Relaxed structures: Fm-3m Pt(100) on I-43d Y2C3(100)

9 cells of Pt(100) on 1 of Y2C3(100), with [01-1] along [001]; the film is strained by −1.5% and −1.5% in the plane and +2.4% along its normal. The learned potential PET-MAD placed the film on the substrate, for up to three pairs of terminations. DFT then relaxed up to 6 Å on each side of the interface, with the rest of the substrate held and the rest of the film rigid, and the same atoms of each slab alone.

The interface (C36Pt54Y24), relaxed in r2SCAN+rVV10:
114
Lattice="8.2206 0 0 0 8.2206 0 0 0 38.4" pbc="T T F"
C 6.581 1.657 7.327
C 5.761 6.549 7.334
C 7.739 2.022 7.669
C 4.598 6.191 7.674
C 2.058 8.212 7.713
Y 4.532 0.466 7.887
Y 7.81 7.745 7.885
C 2.07 0.006 9.01
Y 1.525 2.493 9.051
Y 2.592 5.739 9.06
C 3.798 3.622 9.287
C 0.327 4.603 9.292
C 4.071 2.39 9.638
C 0.041 5.832 9.645
C 6.172 8.219 9.812
Y 6.571 2.431 9.918
Y 5.764 5.786 9.923
Y 3.689 0.425 11.127
Y 0.424 7.795 11.13
C 6.162 0 11.155
C 0.328 2.084 11.26
C 3.777 6.13 11.288
C 1.649 2.013 11.519
C 2.455 6.271 11.518
Y 3.683 3.689 11.929
C 6.17 4.107 11.861
Y 0.426 4.521 11.928
Y 6.578 1.642 13.152
C 6.165 4.11 13.204
Y 5.753 6.578 13.152
C 4.11 0.361 13.565
C 4.11 1.694 13.565
C 0 6.527 13.565
C 0 7.86 13.565
Y 2.445 6.574 13.931
Y 1.665 1.639 14.023
C 2.017 4.09 13.955
Y 4.478 3.703 15.085
Y 7.85 4.458 15.165
C 2.07 4.051 15.315
C 7.027 2.033 15.464
C 5.852 6.405 15.643
C 4.579 6.08 15.794
Y 4.561 0.404 16.044
C 2.139 0.044 16.067
Y 7.869 7.806 16.138
C 8.046 2.099 16.277
Y 2.472 5.854 17.08
C 4.446 2.495 17.163
C 0 5.724 17.393
C 1.994 8.206 17.41
Y 1.924 2.436 17.455
C 7.63 4.549 17.596
C 4.261 3.558 17.865
C 5.9 0.08 18.078
Y 6.63 2.54 18.44
Y 5.851 5.927 18.423
C 6.766 0.134 19.046
Pt 0.732 4.42 19.184
Pt 3.43 4.566 19.287
Y 1.124 7.89 19.645
Y 4.377 0.342 20.623
Pt 2.026 2.49 20.655
Pt 7.15 0.548 20.929
Pt 4.771 3.035 21.078
Pt 7.455 3.206 21.093
Pt 2.053 5.81 21.132
Pt 4.783 5.854 21.147
Pt 7.452 5.931 21.065
Pt 0.629 1.709 22.901
Pt 3.299 1.697 22.941
Pt 0.63 7.283 22.983
Pt 3.331 7.255 23.039
Pt 6.074 7.283 23.046
Pt 6.074 1.754 23.092
Pt 3.354 4.414 23.141
Pt 0.664 4.462 23.078
Pt 6.108 4.496 23.151
Pt 1.967 0.382 25.01
Pt 7.469 0.389 25.039
Pt 4.701 0.379 25.063
Pt 1.969 3.088 25.091
Pt 4.722 3.092 25.105
Pt 7.488 3.113 25.098
Pt 1.975 5.863 25.091
Pt 4.728 5.875 25.092
Pt 7.481 5.886 25.096
Pt 0.614 1.752 27.088
Pt 3.354 1.752 27.088
Pt 6.095 1.752 27.088
Pt 0.614 4.492 27.088
Pt 3.354 4.492 27.088
Pt 6.095 4.492 27.088
Pt 0.614 7.232 27.088
Pt 3.354 7.232 27.088
Pt 6.095 7.232 27.088
Pt 1.984 0.381 29.095
Pt 4.724 0.381 29.095
Pt 7.464 0.381 29.095
Pt 1.984 3.121 29.095
Pt 4.724 3.121 29.095
Pt 7.464 3.121 29.095
Pt 1.984 5.862 29.095
Pt 4.724 5.862 29.095
Pt 7.464 5.862 29.095
Pt 0.614 1.754 31.052
Pt 3.354 1.754 31.052
Pt 6.095 1.754 31.052
Pt 0.614 4.494 31.052
Pt 3.354 4.494 31.052
Pt 6.095 4.494 31.052
Pt 0.614 7.234 31.052
Pt 3.354 7.234 31.052
Pt 6.095 7.234 31.052

The strained slab of Fm-3m Pt(100) alone (Pt54), relaxed in r2SCAN+rVV10:
54
Lattice="8.2206 0 0 0 8.2206 0 0 0 23.04" pbc="T T F"
Pt 1.901 0.38 6.542
Pt 4.641 0.38 6.542
Pt 7.381 0.382 6.542
Pt 1.9 3.121 6.542
Pt 4.64 3.12 6.542
Pt 7.38 3.122 6.542
Pt 1.901 5.86 6.542
Pt 4.641 5.861 6.543
Pt 7.381 5.862 6.542
Pt 0.531 1.751 8.518
Pt 3.271 1.75 8.518
Pt 6.011 1.751 8.518
Pt 0.531 4.491 8.518
Pt 3.271 4.49 8.518
Pt 6.011 4.491 8.518
Pt 0.531 7.231 8.518
Pt 3.271 7.231 8.518
Pt 6.012 7.231 8.518
Pt 1.903 0.379 10.517
Pt 4.643 0.379 10.517
Pt 7.383 0.38 10.517
Pt 1.902 3.12 10.517
Pt 4.643 3.12 10.517
Pt 7.383 3.12 10.517
Pt 1.903 5.86 10.517
Pt 4.643 5.86 10.517
Pt 7.383 5.86 10.517
Pt 0.534 1.748 12.52
Pt 3.275 1.748 12.52
Pt 6.015 1.748 12.52
Pt 0.534 4.488 12.52
Pt 3.275 4.488 12.52
Pt 6.015 4.488 12.52
Pt 0.534 7.229 12.52
Pt 3.275 7.229 12.52
Pt 6.015 7.229 12.52
Pt 1.904 0.378 14.527
Pt 4.644 0.378 14.527
Pt 7.384 0.378 14.527
Pt 1.904 3.118 14.527
Pt 4.644 3.118 14.527
Pt 7.384 3.118 14.527
Pt 1.904 5.858 14.527
Pt 4.644 5.858 14.527
Pt 7.384 5.858 14.527
Pt 0.534 1.75 16.484
Pt 3.275 1.75 16.484
Pt 6.015 1.75 16.484
Pt 0.534 4.49 16.484
Pt 3.275 4.49 16.484
Pt 6.015 4.49 16.484
Pt 0.534 7.231 16.484
Pt 3.275 7.231 16.484
Pt 6.015 7.231 16.484

The interface (C36Pt54Y24), relaxed in r2SCAN+rVV10:
114
Lattice="8.2206 0 0 0 8.2206 0 0 0 38.4" pbc="T T F"
C 6.604 1.637 7.327
C 7.754 2.011 7.699
C 2.134 8.033 7.75
Y 4.481 0.628 7.924
Y 7.898 7.802 8
C 1.969 0.031 9.037
Y 1.537 2.527 9.098
Y 2.501 5.798 9.188
C 3.807 3.763 9.276
C 0.306 4.609 9.33
C 8.166 5.856 9.544
C 4.079 2.503 9.59
C 5.821 8.176 9.689
Y 6.561 2.359 9.943
Y 5.7 5.741 10.028
C 6.178 8.147 11.012
Y 3.692 0.452 11.119
Y 0.46 7.822 11.175
C 0.32 2.101 11.328
C 3.724 6.129 11.425
C 1.655 2.048 11.537
C 2.398 6.357 11.54
Y 3.68 3.676 11.943
C 6.151 4.168 11.861
Y 0.388 4.523 11.937
Y 6.578 1.642 13.156
C 6.165 4.11 13.208
Y 5.753 6.578 13.156
C 4.11 0.361 13.569
C 4.11 1.694 13.569
C 0 6.527 13.569
C 0 7.86 13.569
C 2.055 4.11 13.93
Y 1.642 1.642 13.982
Y 2.468 6.578 13.982
Y 4.523 3.74 15.169
Y 7.832 4.508 15.17
C 2.075 4.113 15.29
C 6.601 1.998 15.636
C 5.77 6.188 15.654
C 2.064 8.205 15.899
Y 4.525 0.424 15.967
C 7.869 2.075 15.962
C 4.484 6.158 16.011
Y 7.83 7.787 16.029
C 2.086 0.002 17.244
Y 1.679 2.474 17.286
C 4.213 2.443 17.363
Y 2.498 5.745 17.351
C 0.008 5.772 17.448
C 4.39 3.657 17.787
C 7.971 4.548 17.799
Y 5.764 5.688 18.294
C 6.308 8.212 18.281
Y 6.674 2.5 18.542
Y 3.757 0.527 19.022
Y 0.515 7.799 19.128
C 6.051 8.084 19.595
C 0.593 2.239 19.724
C 1.984 2.166 19.734
Pt 2.711 6.475 20.503
Pt 2.8 3.808 20.637
Pt 5.492 3.918 20.882
Pt 5.502 6.638 20.931
Pt 8.205 3.808 21.014
Pt 5.478 1.211 21.141
Pt 2.612 0.952 21.373
Pt 8.135 1.06 21.367
Pt 0.048 6.441 21.356
Pt 4.006 5.25 22.807
Pt 4.044 2.566 23.068
Pt 6.723 5.14 23.129
Pt 6.733 2.49 23.243
Pt 1.406 5.099 23.181
Pt 4.053 7.887 23.195
Pt 6.766 7.897 23.243
Pt 1.316 2.471 23.269
Pt 1.337 7.817 23.304
Pt 2.689 1.058 25.204
Pt 5.394 1.068 25.204
Pt 8.143 1.052 25.233
Pt 2.704 3.796 25.189
Pt 5.378 3.827 25.184
Pt 8.137 3.805 25.218
Pt 2.706 6.499 25.204
Pt 5.398 6.509 25.168
Pt 8.141 6.504 25.22
Pt 1.297 2.419 27.211
Pt 4.037 2.419 27.211
Pt 6.778 2.419 27.211
Pt 1.297 5.159 27.211
Pt 4.037 5.159 27.211
Pt 6.778 5.159 27.211
Pt 1.297 7.899 27.211
Pt 4.037 7.899 27.211
Pt 6.778 7.899 27.211
Pt 2.667 1.048 29.218
Pt 5.407 1.048 29.218
Pt 8.147 1.048 29.218
Pt 2.667 3.788 29.218
Pt 5.407 3.788 29.218
Pt 8.147 3.788 29.218
Pt 2.667 6.529 29.218
Pt 5.407 6.529 29.218
Pt 8.147 6.529 29.218
Pt 1.297 2.421 31.175
Pt 4.037 2.421 31.175
Pt 6.778 2.421 31.175
Pt 1.297 5.161 31.175
Pt 4.037 5.161 31.175
Pt 6.778 5.161 31.175
Pt 1.297 7.901 31.175
Pt 4.037 7.901 31.175
Pt 6.778 7.901 31.175

The interface (C36Pt54Y24), relaxed in r2SCAN+rVV10:
114
Lattice="8.2206 0 0 0 8.2206 0 0 0 38.4" pbc="T T F"
C 2.159 0.072 7.396
Y 8.058 7.52 7.552
Y 4.555 0.436 7.799
C 2.156 8.152 8.713
Y 1.766 2.403 8.843
C 0.419 4.337 8.926
Y 2.536 5.712 8.897
C 4.272 2.475 8.961
C 3.942 3.758 8.972
C 8.18 5.581 9.005
C 6.692 0.073 9.172
Y 6.683 2.548 9.636
Y 5.734 5.907 9.706
C 6.064 0.139 10.399
Y 0.422 7.828 10.787
Y 3.635 0.373 10.885
C 0.393 2.1 11.096
C 3.739 6.123 11.131
C 1.728 1.899 11.197
C 2.384 6.237 11.225
C 6.184 4.112 11.495
Y 3.739 3.706 11.62
Y 0.423 4.541 11.61
Y 6.564 1.68 12.807
C 6.16 4.125 12.854
Y 5.752 6.553 12.875
C 4.11 0.361 13.232
C 4.11 1.694 13.232
C 0 6.527 13.232
C 0 7.86 13.232
Y 1.642 1.642 13.645
C 2.055 4.11 13.593
Y 2.468 6.578 13.645
Y 4.487 3.73 14.802
Y 7.851 4.502 14.823
C 2.054 4.12 14.948
C 6.521 1.851 15.345
C 4.47 6.165 15.343
C 5.78 6.342 15.373
C 7.818 2.087 15.463
C 2.034 0.142 15.583
Y 4.506 0.468 15.655
Y 7.799 7.763 15.694
C 2.002 0 16.905
Y 2.526 5.778 16.868
Y 1.556 2.457 16.985
C 4.069 2.503 17.121
C 0.017 5.73 17.084
C 4.422 3.724 17.369
C 7.992 4.484 17.388
Y 6.573 2.468 17.997
C 6.132 0.008 18.133
Y 5.836 5.732 18.067
Y 3.633 0.527 18.778
Y 0.439 7.552 18.87
C 3.753 6.16 19.037
C 2.451 6.281 19.214
C 0.331 2.054 19.335
C 6.151 0.206 19.458
C 1.695 1.904 19.513
Pt 7.682 3.565 20.538
Pt 4.999 3.187 20.756
Pt 4.742 5.865 20.826
Pt 7.504 0.851 20.877
Pt 2.256 3.332 20.903
Pt 7.405 6.131 20.982
Pt 2.035 0.519 21.111
Pt 4.858 0.464 21.121
Pt 1.865 5.976 21.088
Pt 6.12 4.59 22.898
Pt 0.642 1.948 23.024
Pt 3.466 1.923 23.033
Pt 0.608 4.617 23.03
Pt 3.408 4.616 23.008
Pt 6.177 1.933 23.094
Pt 6.143 7.333 23.089
Pt 0.606 7.399 23.085
Pt 3.397 7.364 23.055
Pt 2.032 3.272 25.039
Pt 4.751 5.984 25.045
Pt 2.025 0.541 25.063
Pt 4.758 0.514 25.07
Pt 7.504 0.529 25.075
Pt 4.771 3.278 25.064
Pt 7.509 3.284 25.066
Pt 2.013 6.007 25.055
Pt 7.487 5.988 25.071
Pt 0.649 1.897 27.069
Pt 3.389 1.897 27.069
Pt 6.13 1.897 27.069
Pt 0.649 4.637 27.069
Pt 3.389 4.637 27.069
Pt 6.13 4.637 27.069
Pt 0.649 7.377 27.069
Pt 3.389 7.377 27.069
Pt 6.13 7.377 27.069
Pt 2.019 0.526 29.076
Pt 4.759 0.526 29.076
Pt 7.499 0.526 29.076
Pt 2.019 3.266 29.076
Pt 4.759 3.266 29.076
Pt 7.499 3.266 29.076
Pt 2.019 6.006 29.076
Pt 4.759 6.006 29.076
Pt 7.499 6.006 29.076
Pt 0.649 1.899 31.034
Pt 3.389 1.899 31.034
Pt 6.13 1.899 31.034
Pt 0.649 4.639 31.034
Pt 3.389 4.639 31.034
Pt 6.13 4.639 31.034
Pt 0.649 7.379 31.034
Pt 3.389 7.379 31.034
Pt 6.13 7.379 31.034
